Relaxed surfaces of Li3Lu3Pb2Te8 (R-3m)

Miller indices refer to the conventional cell with roughly a = 4.4 Å, c = 87.0 Å. A slab's termination, or an adsorbate's site, needn't be the most stable one. Unless it was free, the lattice is the bulk crystal's, which may come from another functional.

A (0001) slab (6 Li, 6 Lu, 4 Pb and 16 Te atoms), relaxed in r2SCAN+rVV10 with the first 24 atoms held:
32
Lattice="4.3358 0 0 0 7.5099 0 0 0 45.1662" pbc="T T F"
Te 0 0 12.485
Te 2.168 3.755 12.485
Li 2.168 1.252 13.889
Li 0 5.007 13.889
Te 2.168 1.252 16.502
Te 0 5.007 16.502
Lu 0 2.503 18.153
Lu 2.168 6.258 18.153
Te 0 0 19.888
Te 2.168 3.755 19.888
Pb 2.168 1.252 22.25
Pb 0 5.007 22.25
Te 0 2.503 24.045
Te 2.168 6.258 24.045
Li 0 0 25.717
Li 2.168 3.755 25.717
Te 2.168 1.252 27.39
Te 0 5.007 27.39
Pb 0 2.503 29.185
Pb 2.168 6.258 29.185
Te 0 0 31.547
Te 2.168 3.755 31.547
Lu 2.168 1.252 33.282
Lu 0 5.007 33.282
Li 0 7.463 8.086
Te 2.168 1.279 9.011
Te 0 4.975 9.034
Lu 2.168 6.232 10.725
Lu 0 2.525 10.756
Te 0 2.51 34.988
Te 2.168 6.242 35.077
Li 0 4.925 36.316

A (0001) slab (3 Li, 3 Lu, 2 Pb and 8 Te atoms), relaxed in r2SCAN+rVV10 with the first 10 atoms held:
16
Lattice="4.3358 0 0 -2.1679 3.7549 0 0 0 42.5534" pbc="T T F"
Pb 0 0 13.369
Te 2.168 1.252 15.163
Li 0 2.503 16.836
Te 0 0 18.508
Pb 2.168 1.252 20.303
Te 0 2.503 22.666
Lu 0 0 24.4
Te 2.168 1.252 26.052
Li 2.168 1.252 28.665
Te 0 2.503 30.068
Te 0 0 7.711
Lu 2.168 1.252 9.295
Te 0 2.503 11.115
Lu 0 0 31.75
Te 2.168 1.252 33.583
Li 0 2.503 34.383
